Relaxed point defects in Pb7SnTe8 (Fm-3m)

Each is one defect in a periodic cell, named by the atoms that it adds and removes. Nearby atoms may have rearranged, and its site needn't be the most stable one. Unless it was free, the lattice is the bulk crystal's, which may come from another functional.

One Pb vacancy (Pb27Sn4Te32), relaxed in r2SCAN+rVV10:
63
Lattice="0 12.9433 0 -12.9433 0 0 -12.9433 12.9433 12.9433" pbc="T T T"
Te -9.598 0 0
Sn -6.472 0 0
Te -3.346 0 0
Pb -9.76 3.183 0
Te -6.472 3.202 0
Pb -3.183 3.183 0
Te 0 3.346 0
Te -9.741 6.472 0
Pb -6.472 6.472 0
Te -3.202 6.472 0
Sn 0 6.472 0
Te 0 9.598 0
Te -6.472 9.741 0
Pb -9.76 9.76 0
Pb -3.183 9.76 0
Pb -12.943 3.183 3.183
Te -9.709 3.235 3.235
Pb -6.472 3.222 3.222
Te -3.235 3.235 3.235
Te -12.943 6.472 3.202
Pb -9.722 6.472 3.222
Pb -3.222 6.472 3.222
Te -9.709 9.709 3.235
Pb -6.472 9.722 3.222
Te -3.235 9.709 3.235
Pb -12.943 9.76 3.183
Pb -9.76 12.943 3.183
Te -6.472 12.943 3.202
Pb -3.183 12.943 3.183
Te -6.472 6.472 3.282
Te -12.943 12.943 3.346
Te -16.225 6.472 6.472
Pb -12.943 6.472 6.472
Te -9.662 6.472 6.472
Sn -6.472 6.472 6.472
Pb -16.165 9.722 6.472
Te -12.943 9.741 6.472
Pb -9.722 9.722 6.472
Te -6.472 9.662 6.472
Te -16.145 12.943 6.472
Sn -12.943 12.943 6.472
Te -9.741 12.943 6.472
Pb -6.472 12.943 6.472
Te -12.943 16.145 6.472
Pb -16.165 16.165 6.472
Pb -9.722 16.165 6.472
Te -6.472 16.225 6.472
Te -12.943 12.943 9.598
Pb -19.415 9.722 9.722
Te -16.178 9.709 9.709
Te -9.709 9.709 9.709
Te -19.415 12.943 9.741
Pb -19.415 16.165 9.722
Te -16.178 16.178 9.709
Te -9.709 16.178 9.709
Te -19.415 19.415 9.662
Pb -16.165 19.415 9.722
Te -12.943 19.415 9.741
Pb -9.722 19.415 9.722
Pb -12.943 9.76 9.76
Pb -16.127 12.943 9.76
Pb -9.76 12.943 9.76
Pb -12.943 16.127 9.76
